Relaxed surfaces of ScCrO3 (R-3)

Miller indices refer to the conventional cell with roughly a = 5.1 Å, c = 13.9 Å. A slab's termination, or an adsorbate's site, needn't be the most stable one. Unless it was free, the lattice is the bulk crystal's, which may come from another functional.

A (11-20) slab with H2O added as an adsorbate (12 Cr, 2 H, 37 O and 12 Sc atoms), relaxed in r2SCAN with the first 20 atoms held:
63
Lattice="8.9232 0 0 -2.9744 9.281 0 0 0 22.1053" pbc="T T F"
O -0.076 3.273 6.326
O 2.897 7.917 6.327
O 3.204 3.484 6.499
O 6.179 8.126 6.498
O 5.849 3.469 6.655
O -0.099 8.111 6.655
Sc 1.492 0.317 7.2
Sc 1.419 4.147 7.16
Sc 4.467 4.956 7.201
Sc 4.394 8.787 7.161
Cr 7.455 2.611 7.317
Cr 1.507 7.252 7.317
Cr 4.505 2.286 7.362
Cr -1.444 6.928 7.361
O 6.06 1.16 7.874
O 0.112 5.801 7.872
O -0.182 1.169 8.016
O 2.792 5.81 8.015
O 3.006 1.235 8.266
O 5.98 5.877 8.265
O 4.386 3.488 8.846
O -1.57 8.135 8.833
O 1.64 8.053 9.041
O 4.335 8.07 9.049
O 1.354 3.415 9.059
O 7.573 3.38 9.068
Sc 5.98 0.336 9.739
Cr 0.016 2.134 9.784
Cr 2.949 2.521 9.849
Sc 0.053 4.962 9.788
Cr 2.989 6.781 9.766
Cr 5.92 7.149 9.815
Sc -0.006 8.945 9.834
Sc 5.944 4.319 9.859
O 1.616 1.218 10.545
O -1.634 5.887 10.538
O 4.589 5.862 10.542
O 4.308 1.245 10.558
O 1.566 5.841 10.728
O 7.518 1.136 10.784
O 2.912 8.081 11.312
O -0.027 3.393 11.365
O 6.106 8.118 11.586
O 3.165 3.429 11.676
O 5.845 3.439 11.728
O -0.157 8.131 11.699
Cr 1.422 7.007 12.208
Cr 4.529 2.037 12.264
Cr 7.432 2.329 12.256
Cr -1.528 6.658 12.287
Sc 1.458 0.429 12.358
Sc 4.467 5.139 12.429
Sc 4.407 8.903 12.432
Sc 1.444 4.291 12.633
O 0.076 5.843 12.945
O 6.058 1.165 12.974
O -0.261 1.056 13.123
O 2.748 5.905 13.068
O 3.128 1.154 13.337
O 5.995 5.986 13.255
H 2.696 1.897 13.852
O 1.687 3.15 14.215
H 1.196 3.048 15.03

A (11-20) slab with H2O added as an adsorbate (12 Cr, 2 H, 37 O and 12 Sc atoms), relaxed in r2SCAN with the first 20 atoms held:
63
Lattice="8.9232 0 0 -2.9744 9.281 0 0 0 22.1053" pbc="T T F"
O -0.076 3.273 6.326
O 2.897 7.917 6.327
O 3.204 3.484 6.499
O 6.179 8.126 6.498
O 5.849 3.469 6.655
O -0.099 8.111 6.655
Sc 1.492 0.317 7.2
Sc 1.419 4.147 7.16
Sc 4.467 4.956 7.201
Sc 4.394 8.787 7.161
Cr 7.455 2.611 7.317
Cr 1.507 7.252 7.317
Cr 4.505 2.286 7.362
Cr -1.444 6.928 7.361
O 6.06 1.16 7.874
O 0.112 5.801 7.872
O -0.182 1.169 8.016
O 2.792 5.81 8.015
O 3.006 1.235 8.266
O 5.98 5.877 8.265
O 4.379 3.49 8.835
O -1.573 8.125 8.839
O 1.354 3.419 9.059
O 7.597 3.387 9.056
O 1.617 8.034 9.064
O 4.323 8.057 9.054
Sc 5.95 0.326 9.733
Cr 0.044 2.123 9.792
Cr 2.938 2.503 9.836
Sc 5.961 4.308 9.826
Sc 0.006 4.992 9.752
Cr 2.987 6.778 9.769
Cr 5.929 7.136 9.837
Sc -0.051 8.979 9.871
O 4.322 1.258 10.549
O 4.576 5.846 10.524
O 1.625 1.211 10.6
O -1.645 5.861 10.593
O 7.504 1.158 10.76
O 1.573 5.777 10.783
O -0.048 3.437 11.334
O 2.956 8.052 11.346
O 3.134 3.474 11.619
O 6.092 8.045 11.612
O 5.811 3.473 11.686
O -0.074 8.082 11.67
Cr 7.387 2.387 12.221
Cr 1.48 6.998 12.237
Cr 4.452 2.021 12.298
Sc 4.423 5.042 12.323
Sc 1.427 4.321 12.427
Cr -1.441 6.793 12.372
Sc 4.479 9.025 12.373
Sc 1.592 0.427 12.634
O 6.057 1.198 12.961
O 0.146 5.839 12.998
O -0.221 1.237 13.073
O 2.774 5.783 13.112
O 3.109 1.374 13.341
O 6.058 5.743 13.356
O -1.55 8.02 13.935
H 6.067 6.2 14.203
H -0.84 7.897 14.572

A (11-20) slab with NH3 added as an adsorbate (12 Cr, 3 H, 1 N, 36 O and 12 Sc atoms), relaxed in r2SCAN with the first 20 atoms held:
64
Lattice="8.9232 0 0 -2.9744 9.281 0 0 0 22.1053" pbc="T T F"
O -0.076 3.273 6.326
O 2.897 7.917 6.327
O 3.204 3.484 6.499
O 6.179 8.126 6.498
O 5.849 3.469 6.655
O -0.099 8.111 6.655
Sc 1.492 0.317 7.2
Sc 1.419 4.147 7.16
Sc 4.467 4.956 7.201
Sc 4.394 8.787 7.161
Cr 7.455 2.611 7.317
Cr 1.507 7.252 7.317
Cr 4.505 2.286 7.362
Cr -1.444 6.928 7.361
O 6.06 1.16 7.874
O 0.112 5.801 7.872
O -0.182 1.169 8.016
O 2.792 5.81 8.015
O 3.006 1.235 8.266
O 5.98 5.877 8.265
O 4.382 3.49 8.841
O -1.571 8.133 8.833
O 1.35 3.417 9.058
O 7.575 3.38 9.066
O 1.637 8.043 9.052
O 4.328 8.065 9.053
Sc 5.971 0.334 9.742
Cr 0.021 2.131 9.785
Cr 2.948 2.516 9.844
Sc 0.036 4.97 9.762
Cr 2.991 6.776 9.776
Cr 5.921 7.148 9.819
Sc -0.012 8.95 9.838
Sc 5.938 4.307 9.861
O 1.622 1.218 10.548
O -1.635 5.885 10.54
O 4.59 5.856 10.544
O 4.317 1.249 10.551
O 7.519 1.138 10.785
O 1.56 5.82 10.754
O 2.932 8.064 11.336
O -0.043 3.409 11.354
O 6.113 8.104 11.596
O 3.127 3.441 11.658
O 5.822 3.452 11.724
O -0.139 8.106 11.692
Cr 7.388 2.35 12.243
Cr 1.432 7.007 12.228
Cr 4.441 1.999 12.305
Cr -1.531 6.659 12.286
Sc 1.553 0.453 12.406
Sc 4.49 5.123 12.423
Sc 4.445 8.952 12.41
Sc 1.433 4.32 12.521
O 6.055 1.17 12.977
O 0.08 5.844 12.961
O -0.222 1.131 13.133
O 2.741 5.838 13.104
O 3.087 1.236 13.311
O 6.005 5.973 13.272
H 2.172 2.533 14.442
N 1.407 3.219 14.523
H 0.565 2.66 14.643
H 1.54 3.798 15.344

A (11-20) slab with NH3 added as an adsorbate (12 Cr, 3 H, 1 N, 36 O and 12 Sc atoms), relaxed in r2SCAN with the first 20 atoms held:
64
Lattice="8.9232 0 0 -2.9744 9.281 0 0 0 22.1053" pbc="T T F"
O -0.076 3.273 6.326
O 2.897 7.917 6.327
O 3.204 3.484 6.499
O 6.179 8.126 6.498
O 5.849 3.469 6.655
O -0.099 8.111 6.655
Sc 1.492 0.317 7.2
Sc 1.419 4.147 7.16
Sc 4.467 4.956 7.201
Sc 4.394 8.787 7.161
Cr 7.455 2.611 7.317
Cr 1.507 7.252 7.317
Cr 4.505 2.286 7.362
Cr -1.444 6.928 7.361
O 6.06 1.16 7.874
O 0.112 5.801 7.872
O -0.182 1.169 8.016
O 2.792 5.81 8.015
O 3.006 1.235 8.266
O 5.98 5.877 8.265
O 4.379 3.491 8.834
O -1.564 8.132 8.839
O 1.343 3.418 9.057
O 7.574 3.389 9.063
O 1.623 8.03 9.062
O 4.323 8.061 9.055
Sc 5.976 0.347 9.746
Sc 0.013 4.966 9.734
Cr 0.006 2.125 9.8
Cr 2.945 2.511 9.824
Cr 2.989 6.78 9.778
Cr 5.923 7.151 9.828
Sc 5.929 4.298 9.864
Sc -0.016 8.957 9.863
O 4.316 1.254 10.547
O -1.631 5.888 10.548
O 4.592 5.864 10.54
O 1.618 1.22 10.56
O 7.49 1.169 10.791
O 1.552 5.797 10.775
O -0.033 3.417 11.348
O 2.93 8.054 11.342
O 3.158 3.484 11.587
O 6.112 8.073 11.631
O 5.811 3.483 11.722
O -0.122 8.117 11.738
Cr 1.447 7.005 12.25
Cr 4.447 2.033 12.295
Cr -1.496 6.664 12.29
Cr 7.41 2.439 12.375
Sc 1.489 4.33 12.374
Sc 4.517 5.146 12.413
Sc 4.445 9.039 12.374
Sc 1.56 0.495 12.455
O 6.03 1.19 13.005
O 0.106 5.825 12.983
O -0.205 1.141 13.14
O 2.748 5.803 13.11
O 3.048 1.379 13.294
O 6.079 5.898 13.311
H 6.923 4.457 13.983
N 7.376 3.535 14.143
H -0.665 3.703 14.613
H 6.811 2.976 14.776

A (11-20) slab (12 Cr, 36 O and 12 Sc atoms), relaxed in r2SCAN with the first 20 atoms held:
60
Lattice="8.9232 0 0 -2.9744 9.281 0 0 0 22.1053" pbc="T T F"
O -0.076 3.273 6.326
O 2.897 7.917 6.327
O 3.204 3.484 6.499
O 6.179 8.126 6.498
O 5.849 3.469 6.655
O -0.099 8.111 6.655
Sc 1.492 0.317 7.2
Sc 1.419 4.147 7.16
Sc 4.467 4.956 7.201
Sc 4.394 8.787 7.161
Cr 7.455 2.611 7.317
Cr 1.507 7.252 7.317
Cr 4.505 2.286 7.362
Cr -1.444 6.928 7.361
O 6.06 1.16 7.874
O 0.112 5.801 7.872
O -0.182 1.169 8.016
O 2.792 5.81 8.015
O 3.006 1.235 8.266
O 5.98 5.877 8.265
O 4.383 3.494 8.835
O -1.566 8.134 8.834
O 1.345 3.42 9.054
O 7.57 3.388 9.065
O 1.621 8.028 9.066
O 4.319 8.06 9.054
Sc 5.962 0.329 9.744
Sc 0.015 4.971 9.743
Cr 0.018 2.13 9.783
Cr 2.948 2.516 9.825
Cr 2.993 6.77 9.783
Cr 5.922 7.155 9.825
Sc 5.927 4.314 9.865
Sc -0.023 8.956 9.865
O 4.319 1.258 10.543
O -1.63 5.898 10.542
O 1.62 1.226 10.555
O 4.595 5.866 10.554
O 7.507 1.15 10.775
O 1.559 5.791 10.774
O -0.041 3.41 11.343
O 2.934 8.05 11.344
O 3.148 3.475 11.593
O 6.122 8.116 11.594
O 5.827 3.484 11.733
O -0.12 8.123 11.734
Cr 7.384 2.359 12.246
Cr 1.435 6.999 12.246
Cr 4.433 2.034 12.291
Cr -1.514 6.673 12.291
Sc 1.545 0.497 12.447
Sc 1.474 4.327 12.409
Sc 4.521 5.138 12.446
Sc 4.449 8.97 12.409
O 6.039 1.177 12.954
O 0.091 5.816 12.953
O -0.239 1.162 13.11
O 2.736 5.8 13.11
O 3.041 1.368 13.281
O 6.018 6.007 13.28
